Relaxed structures: amorphous Ni61Ta21P18

A learned potential made each cell by melting and quenching, and DFT then relaxed it at 0 K.

A cell of the glass, with its volume free (Ni60P18Ta20), relaxed in r2SCAN:
98
Lattice="10.605 0 0 0 10.605 0 0 0 10.605" pbc="T T T"
P 8.577 1.243 0.069
P 6.647 2.883 0.099
Ni 2.695 3.739 0.172
P 1.437 10.286 0.397
Ta 8.698 7.659 0.545
Ni 4 6.116 0.703
Ni 4.631 2.379 0.865
Ni 10.437 5.876 0.928
Ni 8.028 9.982 1.007
Ni 8.519 3.199 1.279
Ni 0.422 3.402 1.256
Ni 10.255 1.087 1.418
Ni 6.173 7.089 1.543
P 5.965 9.388 1.517
Ni 4.342 0.176 1.626
Ni 10.396 9.247 1.667
Ta 2.263 1.678 1.809
P 1.939 4.983 1.765
Ni 8.148 5.581 1.835
Ta 5.864 4.472 1.852
Ta 1.508 7.344 2.243
Ni 4.114 8.287 2.312
Ta 7.116 1.336 2.367
Ni 2.261 9.807 2.445
Ni 3.409 3.695 2.753
P 4.864 2.094 3.043
Ni 9.452 7.321 2.97
Ta 10.202 4.819 3.187
Ni 4.299 6.068 3.167
Ni 7.214 8.78 3.205
Ni 9.615 2.258 3.327
P 0.581 0.55 3.394
Ni 9.071 10.362 3.358
Ni 7.665 3.792 3.634
Ta 6.839 6.295 3.879
Ni 0.477 9.048 3.993
Ni 2.181 5.234 4.089
Ta 4.771 10.294 4.072
Ni 5.11 4.084 4.393
Ni 2.676 7.931 4.385
P 4.849 7.867 4.411
Ta 1.318 2.736 4.524
Ni 0.499 6.815 4.736
P 7.425 10.561 4.748
Ni 2.36 10.585 4.832
Ni 6.181 1.8 4.878
Ni 3.677 2.072 4.889
Ni 8.923 5.595 5.117
P 9.311 3.304 5.199
Ta 9.02 8.275 5.259
Ni 10.484 0.392 5.51
Ni 6.504 8.633 5.683
Ni 0.429 4.655 5.843
Ni 6.967 4.151 5.909
Ta 4.608 5.981 6.018
Ni 2.778 4.033 6.168
P 7.206 6.348 6.307
Ni 8.048 2.023 6.436
Ni 3.991 8.67 6.351
Ta 1.321 8.859 6.376
Ni 4.672 0.505 6.496
Ni 2.132 6.39 6.506
Ni 8.328 10.158 6.787
Ni 10.566 2.46 6.92
Ni 10.039 6.645 6.937
Ta 4.932 3.098 6.968
Ta 2.292 1.33 7.073
P 6.584 0.941 7.625
Ta 8.869 4.359 7.636
P 10.486 0.277 7.702
Ni 5.866 9.518 7.923
Ni 6.297 5.227 7.991
Ni 9.975 8.733 8.171
P 3.7 9.988 8.207
Ta 1.172 4.532 8.258
Ni 3.617 5.24 8.259
Ta 7.742 7.608 8.268
P 0.932 7.12 8.407
Ni 5.111 7.272 8.367
Ni 2.894 7.843 8.372
Ni 8.973 1.575 8.612
Ni 6.895 2.899 8.557
P 3.203 2.957 8.821
Ni 1.603 9.965 8.81
Ni 7.966 9.914 9.125
Ni 9.732 6.298 9.29
Ta 0.809 1.996 9.609
Ni 5.038 4.162 9.835
Ni 3.246 0.926 9.98
Ni 7.73 4.867 10.02
Ni 10.055 10.292 10.019
Ta 5.987 0.524 10.106
P 9.883 4.176 10.067
Ni 1.978 6.164 10.147
P 5.934 6.238 10.094
Ni 6.333 8.507 10.148
Ni 0.696 8.131 10.384
Ta 3.686 8.874 10.555

A cell of the glass, with its volume free (Ni62P18Ta22), relaxed in r2SCAN:
102
Lattice="10.7702 0 0 0 10.7702 0 0 0 10.7702" pbc="T T T"
Ni 9.699 1.284 0.037
Ta 7.529 3.01 0.157
Ta 4.921 6.682 0.173
Ta 0.424 7.045 0.313
Ni 10.583 9.578 0.254
Ni 7.151 5.608 0.384
Ta 4.672 1.981 0.666
Ni 8.622 7.757 0.705
Ni 6.316 8.915 0.674
Ta 1.434 1.604 0.822
P 9.385 5.126 0.909
P 6.921 0.691 1.085
Ni 2.698 3.822 1.237
Ni 10.151 3.174 1.453
Ni 3.099 10.653 1.504
Ni 2.854 6.358 1.623
Ni 0.757 5.096 1.825
Ni 1.823 8.712 1.814
P 10.17 0.142 1.905
Ta 5.206 4.503 1.942
Ni 4.27 8.355 1.944
Ni 8.591 1.607 2.281
Ni 5.286 10.67 2.285
Ni 8.007 4.323 2.442
Ni 10.137 8.7 2.417
Ta 7.093 6.892 2.558
Ta 7.772 9.708 2.719
Ni 9.611 6.296 2.797
P 0.935 7.034 2.942
P 1.091 2.73 3.136
Ta 6.258 2.268 3.167
Ta 3.517 1.804 3.26
Ta 1.291 0.154 3.543
Ni 4.736 6.482 3.49
Ni 10.312 4.183 3.72
P 5.585 8.795 3.71
Ni 3.484 9.803 3.716
Ta 2.439 4.826 3.759
Ni 2.657 7.418 4.19
Ni 9.66 10.457 4.179
P 8.42 3.141 4.256
Ni 6.497 4.84 4.275
P 4.596 3.833 4.421
Ni 8.89 7.935 4.424
Ni 7.817 1.063 4.598
Ni 0.475 8.637 4.565
Ni 5.519 0.087 4.712
Ni 10.367 1.941 4.753
Ni 0.445 6.251 5.069
Ni 6.519 7.228 5.052
Ta 8.644 5.58 5.201
Ni 7.403 9.569 5.548
P 2.283 9.108 5.562
Ni 4.648 2.126 5.665
Ni 4.413 8.458 5.694
Ni 3.231 0.272 5.761
Ta 1.945 2.387 5.76
Ta 4.473 5.758 6.047
Ni 0.797 0.011 6.146
Ni 10.64 4.128 6.074
P 9.524 9.318 6.057
P 2.003 4.975 6.323
Ni 8.523 3.034 6.437
Ni 9.121 0.559 6.484
Ni 6.121 3.797 6.608
Ta 6.684 1.06 6.791
Ni 2.418 7.105 6.785
Ni 8.644 7.539 6.929
Ni 0.41 8.46 7.031
P 6.379 6.932 7.187
Ni 10.62 2.016 7.275
Ni 3.685 3.577 7.429
Ni 5.681 9.489 7.503
Ni 4.351 0.978 7.736
Ni 7.957 5.315 7.661
Ta 10.58 5.925 7.779
Ni 1.296 3.769 8.014
Ta 2.841 9.565 7.96
Ni 1.993 1.262 8.075
Ni 8.134 9.795 8.059
Ni 4.415 7.425 8.268
P 7.378 3.307 8.364
Ni 5.617 5.28 8.622
Ni 8.475 1.387 8.75
Ni 9.552 3.728 8.723
Ta 10.568 10.56 8.705
P 1.293 7.674 8.814
Ni 5.394 2.745 8.974
Ta 2.731 5.547 9.112
Ni 9.79 8.175 9.126
Ta 7.212 7.799 9.302
P 0.339 2.318 9.409
Ta 6.246 0.295 9.485
Ni 2.85 2.845 9.716
P 4.84 9.03 9.718
Ni 9.076 5.935 9.759
Ni 3.571 0.377 9.889
P 4.514 4.254 10.33
Ni 0.661 4.394 10.309
Ni 2.867 7.995 10.318
P 1.849 9.973 10.516
Ni 8.291 10.081 10.552

A cell of the glass, with its volume free (Ni60P18Ta20), relaxed in r2SCAN:
98
Lattice="10.6218 0 0 0 10.6218 0 0 0 10.6218" pbc="T T T"
Ta 10.139 2.039 0.01
P 0.035 4.938 0.307
Ni 8.161 8.435 0.277
P 7.012 10.319 0.325
Ta 7.791 4.264 0.396
Ni 1.527 10.462 0.441
P 1.961 1.969 0.771
Ni 9.539 10.388 0.801
Ni 7.834 1.638 0.927
Ta 3.56 3.887 0.98
Ta 5.536 8.321 1.034
Ni 2.059 8.222 1.434
Ni 5.725 5.446 1.479
P 3.627 9.822 1.481
Ni 5.707 2.936 1.6
Ni 0.825 6.218 1.832
Ni 5.699 0.453 1.853
Ni 0.853 3.626 1.916
Ni 10.12 8.283 1.936
Ni 3.498 6.353 1.98
Ni 3.531 1.313 2.111
Ni 0.285 1.31 2.341
P 8.938 2.869 2.332
Ni 9.438 4.982 2.335
Ta 7.814 6.922 2.326
Ni 7.721 9.639 2.383
Ni 7.192 4.295 3.04
P 9.728 10.23 3.009
P 2.301 4.918 3.102
P 5.297 6.881 3.121
Ta 1.703 9.916 3.229
Ni 3.791 8.45 3.344
P 10.055 6.837 3.639
Ta 4.664 4.424 3.733
Ni 5.131 2.044 3.827
P 6.475 0.132 3.897
Ni 7.684 2.007 3.903
Ta 2.204 2.364 3.862
Ni 1.723 7.087 3.862
Ni 6.28 8.578 4.109
Ni 10.017 2.87 4.187
Ni 0.471 4.947 4.292
Ni 10.488 8.836 4.545
Ni 6.484 6.069 4.74
Ni 0.067 0.643 4.773
Ni 8.354 10.3 4.797
Ta 4.174 10.48 4.772
Ta 8.717 4.975 5.019
Ni 8.394 7.633 5.107
Ni 2.289 8.728 5.441
Ni 6.6 3.671 5.46
Ta 4.449 7.434 5.726
Ni 6.272 1.301 5.848
Ta 2.397 5.043 5.801
Ni 2.187 0.457 6.021
Ni 1.05 2.589 6.015
Ta 3.859 2.578 6.22
P 4.933 4.883 6.184
Ta 0.303 7.084 6.16
Ta 8.775 1.963 6.252
P 6.978 7.18 6.649
Ni 10.413 4.448 6.748
Ta 6.317 9.539 6.704
Ni 9.327 9.341 6.866
P 0.103 0.427 6.974
Ni 3.693 9.402 7.339
Ni 2.622 7.242 7.37
P 8.091 4.056 7.51
Ni 8.815 6.164 7.548
Ni 1.157 9.045 7.742
Ni 4.634 0.845 7.77
Ni 5.913 3.11 7.82
P 1.888 3.521 7.798
Ni 6.386 5.482 7.81
P 6.801 1.062 7.966
Ni 10.605 2.286 8.231
Ta 3.736 5.214 8.395
Ni 5.078 7.557 8.43
Ta 2.169 0.881 8.547
Ni 7.606 8.12 8.545
Ta 0.799 5.99 8.646
P 9.811 8.015 8.558
Ni 8.182 2.385 8.973
Ni 3.771 2.751 9.069
Ni 9.605 4.269 9.138
Ni 8.142 10.472 9.128
Ni 10.496 10.525 9.162
Ni 5.661 9.767 9.268
Ta 3.058 8.606 9.672
Ni 1.552 3.64 9.923
Ni 5.934 1.706 9.989
Ni 5.529 4.193 10.002
Ni 6.762 6.484 10.138
Ni 3.897 0.508 10.307
Ni 9.21 6.431 10.344
Ni 0.483 8.286 10.253
P 4.493 6.37 10.447
Ni 2.26 6.194 10.531

A cell of the glass, with its volume free (Ni62P18Ta22), relaxed in r2SCAN:
102
Lattice="10.8015 0 0 0 10.8015 0 0 0 10.8015" pbc="T T T"
Ni 3.513 5.552 0.117
Ni 8.779 9.75 0.105
Ta 6.308 9.999 0.118
Ta 7.265 2.943 0.472
Ni 1.553 2.936 0.74
P 9.321 6.036 0.697
Ta 10.087 1.114 0.772
P 3.065 1.312 0.831
Ni 9.942 3.741 0.829
Ta 10.714 8.121 0.889
Ni 4.236 3.285 0.977
Ni 1.902 9.897 0.954
Ni 5.274 1.122 1.425
Ta 4.243 8.241 1.529
Ni 7.699 0.766 1.64
Ni 2.03 6.832 1.609
Ta 7.612 7.683 1.7
Ta 5.427 5.341 1.976
Ni 8.02 4.84 2.086
Ni 10.567 5.592 2.42
Ni 1.542 1.153 2.547
Ni 8.823 9.746 2.525
P 0.298 10.041 2.503
P 0.233 2.98 2.639
Ni 6.269 9.809 2.65
Ni 3.644 10.578 2.643
Ni 6.501 2.783 2.722
Ta 2.368 4.531 2.684
Ni 8.886 2.608 2.767
Ni 2.017 8.699 3.018
Ni 10.322 8.152 3.412
Ni 4.425 3.439 3.478
Ni 3.528 6.689 3.499
Ni 10.142 0.775 3.662
P 7.333 6.101 3.722
Ni 5.766 7.639 3.736
Ni 5.186 1.171 3.912
P 3.098 1.752 4.002
Ni 1.153 6.58 4.009
P 3.999 8.898 4.029
Ta 7.623 0.72 4.23
Ni 8.597 4.38 4.308
Ni 0.169 4.157 4.515
Ni 5.191 5.418 4.626
Ta 8.053 8.51 4.65
Ni 0.947 10.018 4.752
Ni 9.574 6.376 4.963
Ni 5.674 9.8 5.038
Ta 6.598 3.365 5.138
P 2.098 5.089 5.184
Ta 1.008 1.816 5.262
Ni 9.245 2.276 5.356
Ni 2.49 8.164 5.402
P 10.669 8.218 5.589
Ta 3.286 10.725 5.76
Ni 7.283 6.04 5.864
Ta 3.74 3.347 5.959
Ni 5.677 1.222 6.238
Ta 9.733 10.521 6.263
Ni 3.523 6.174 6.394
Ni 0.87 6.471 6.522
P 7.172 10.27 6.454
Ni 1.275 3.893 6.831
Ta 9.105 4.29 6.835
P 5.423 5.221 6.85
Ta 6.047 8.037 7.12
Ni 1.197 8.916 7.273
Ni 10.495 2.004 7.43
Ta 8.997 7.291 7.376
P 3.498 8.178 7.464
Ta 7.897 1.656 7.553
Ni 2.212 1.792 7.608
Ni 5.691 3.218 7.761
P 0.897 0.16 7.912
P 4.291 1.455 7.903
P 0.148 5.249 8.156
Ni 7.041 5.872 8.284
Ni 7.937 9.728 8.339
Ni 3.087 10.249 8.325
Ni 5.696 10.618 8.345
Ni 2.276 5.503 8.597
Ni 4.548 6.29 8.655
P 7.555 3.842 8.9
Ni 9.836 0.342 9.099
Ni 0.292 7.212 9.116
Ni 0.719 3.339 9.237
P 9.637 8.803 9.234
Ni 9.233 5.325 9.385
Ni 4.951 8.578 9.41
Ni 9.28 2.682 9.549
Ta 3.22 3.369 9.465
Ni 7.416 7.874 9.71
Ni 0.833 9.553 9.676
Ni 7.676 0.915 9.944
Ni 5.298 1.774 9.886
Ni 5.537 4.338 9.943
Ta 2.612 7.856 9.921
Ni 1.541 1.038 9.968
P 5.522 6.822 10.598
Ni 3.905 10.419 10.608
Ta 0.942 5.365 10.778
Ni 7.315 5.659 10.767

A cell of the glass, with its volume free (Ni60P18Ta20), relaxed in r2SCAN:
98
Lattice="10.6035 0 0 0 10.6035 0 0 0 10.6035" pbc="T T T"
Ni 1.974 5.293 0.286
Ta 10.033 10.602 0.36
Ta 8.91 7.401 0.666
Ta 0.306 3.193 0.75
Ni 8.339 1.993 0.868
Ni 3.62 1.567 1.031
P 0.733 8.541 1.124
Ni 3.033 7.516 1.205
Ta 5.759 7.729 1.281
Ni 7.783 9.586 1.317
Ta 5.717 3.488 1.419
Ni 3.242 3.87 1.644
Ni 6.297 0.908 1.675
P 9.549 5.193 1.702
Ni 4.262 9.951 1.691
Ni 1.633 0.068 1.826
Ni 7.209 5.637 1.945
Ni 0.504 6.636 2.117
Ni 4.619 5.793 2.347
Ni 10.323 1.422 2.401
P 2.406 5.747 2.495
P 8.276 0.646 2.702
P 7.716 7.761 2.887
P 4.65 1.359 3.005
Ta 2.231 2.236 3.144
Ta 8.481 3.369 3.064
Ni 0.348 4.079 3.19
P 4.162 8.41 3.21
Ni 1.877 8.502 3.186
Ta 9.874 9.136 3.212
Ta 6.292 9.733 3.659
Ni 5.916 4.35 3.756
Ni 9.101 6.031 3.757
Ni 6.571 1.982 3.904
P 1.109 0.057 3.967
Ni 3.337 4.519 4.02
Ni 5.961 6.987 4.032
Ni 3.515 10.405 4.048
Ni 3.354 6.912 4.433
Ni 10.333 1.913 4.682
Ni 8.324 0.283 4.833
Ta 0.956 6.165 4.814
Ni 8.034 7.985 5.06
Ni 1.544 3.506 5.188
Ta 4.433 2.692 5.285
Ni 9.778 4.176 5.371
Ni 4.764 8.72 5.541
Ni 2.097 1.166 5.584
Ni 4.948 5.567 5.589
P 10.158 8.187 5.626
P 8.184 2.412 5.659
Ta 7.36 4.827 5.653
Ta 2.122 8.914 5.75
Ni 10.563 10.349 5.899
Ni 6.174 0.954 6.049
P 2.973 4.871 6.245
P 6.886 9.498 6.155
P 3.974 0.199 6.285
Ni 9.273 6.318 6.417
Ni 3.419 6.949 6.88
Ta 0.131 2.26 7.077
Ni 0.827 4.901 7.065
Ni 8.607 0.73 7.172
Ta 6.27 7.267 7.218
Ni 2.633 2.994 7.302
Ni 4.951 4.054 7.416
Ni 0.733 7.3 7.364
Ta 8.855 8.894 7.72
Ni 3.837 9.206 7.8
Ni 2.249 0.632 7.928
Ni 4.602 1.612 7.881
Ni 9.232 4.311 7.915
Ta 7.127 2.492 8.032
P 7.1 5.048 8.115
Ni 6.224 10.23 8.125
P 1.502 9.156 8.186
Ni 10.529 0.068 8.536
Ni 2.788 5.224 8.5
Ni 8.576 6.638 8.811
P 4.475 7.025 8.929
Ni 1.046 3.494 9.05
Ni 2.361 7.41 9.305
Ni 9.566 2.215 9.358
Ta 0.214 5.765 9.393
Ni 8.037 0.312 9.548
Ni 5.856 3.98 9.636
Ni 10.568 8.306 9.562
P 3.674 0.501 9.664
Ni 7.168 8.496 9.661
Ta 3.467 3.212 9.765
Ni 5.755 1.624 10.051
Ni 6.545 6.222 10.055
Ni 4.435 8.935 10.073
Ni 1.488 1.346 10.209
Ni 2.085 9.595 10.32
Ta 8.266 4.271 10.421
Ni 4.273 5.606 10.564
P 6.161 10.158 10.561

A cell of the glass, with its volume free (Ni62P18Ta22), relaxed in r2SCAN:
102
Lattice="10.7573 0 0 0 10.7573 0 0 0 10.7573" pbc="T T T"
P 0.446 4.96 0.022
P 1.507 8.918 0.034
Ni 5.641 1.934 0.125
Ta 7.862 8.921 0.205
Ta 10.2 7.393 0.323
Ni 4.077 10.709 0.329
Ta 1.091 2.537 0.414
Ni 10.215 10.33 0.497
Ni 4.795 4.166 0.586
Ni 5.533 8.731 0.739
P 9.581 1.632 0.849
Ni 8.897 5.007 0.808
Ni 4.396 6.532 0.816
Ni 1.938 6.673 0.808
Ni 1.784 0.04 1.196
P 6.753 4.721 1.301
Ni 7.687 2.673 1.431
Ni 3.15 8.764 1.427
Ni 3.551 1.808 1.917
Ta 2.657 4.438 1.938
Ni 6.618 6.766 1.916
Ta 5.968 0.269 2.003
P 9.507 9.076 2.131
Ni 0.252 5.603 2.188
Ni 8.498 0.298 2.373
Ni 5.566 3.021 2.615
Ni 8.914 6.974 2.568
P 1.509 1.741 2.733
P 3.119 7.017 2.7
Ni 7.276 8.954 2.726
Ni 9.744 2.289 2.913
Ta 0.876 8.101 2.934
Ni 4.974 8.267 3.049
Ni 0.267 10.688 3.238
Ni 7.692 4.595 3.297
Ta 4.918 5.463 3.346
Ta 3.275 10.336 3.363
Ni 0.79 3.624 3.579
P 4.859 1.489 4.091
Ta 7.43 1.951 4.117
Ni 3.347 3.145 4.074
Ni 1.896 5.798 4.171
Ta 10.002 5.934 4.467
Ta 6.93 7.101 4.574
Ta 8.986 9.176 4.572
P 9.367 3.572 4.795
Ta 5.969 9.98 4.769
Ni 1.772 1.444 4.882
Ni 5.738 3.726 4.961
P 1.422 9.867 5.049
Ta 3.299 7.886 5.143
Ta 10.041 1.108 5.304
Ni 0.361 7.989 5.43
P 3.475 4.898 5.494
Ni 7.727 4.987 5.732
Ta 1.252 3.787 5.946
Ni 5.191 5.911 6.107
Ni 7.886 0.263 6.229
Ni 5.855 1.587 6.158
Ta 3.578 0.269 6.289
Ni 8.988 7.187 6.363
Ni 3.854 2.821 6.539
Ni 5.472 8.192 6.534
Ni 8.278 2.701 6.627
Ni 1.366 6.213 6.632
P 7.535 8.829 6.79
Ni 1.06 0.333 7.004
Ni 9.905 4.829 6.952
Ni 9.786 9.637 7.031
Ni 1.832 8.811 7.152
Ni 6.069 3.993 7.317
Ni 10.689 2.435 7.462
Ni 5.811 10.323 7.485
Ni 3.657 7.16 7.602
Ni 3.13 4.821 7.694
Ni 6.972 6.476 7.673
P 10.627 7.52 7.714
P 9.149 1.007 7.989
P 3.891 9.265 8.003
P 7.962 4.601 8.111
Ta 2.226 2.201 8.385
Ta 6.745 1.858 8.501
Ni 0.886 4.311 8.622
Ni 7.941 10.12 8.674
Ni 4.364 0.894 8.818
Ni 8.67 7.881 8.779
Ni 4.6 3.312 8.978
Ta 1.771 6.693 9.098
Ni 6.049 8.34 9.095
Ta 5.02 5.805 9.232
Ni 9.727 5.757 9.195
Ni 0.074 9.117 9.173
Ni 2.28 10.312 9.166
Ni 0.157 0.84 9.322
Ta 9.415 3.145 9.588
Ni 3.666 8.216 9.89
Ni 6.92 3.958 9.995
P 6.002 10.481 9.97
Ni 2.745 4.593 10.155
Ni 7.362 6.492 10.264
Ni 7.864 0.774 10.64
P 3.504 2.26 10.552
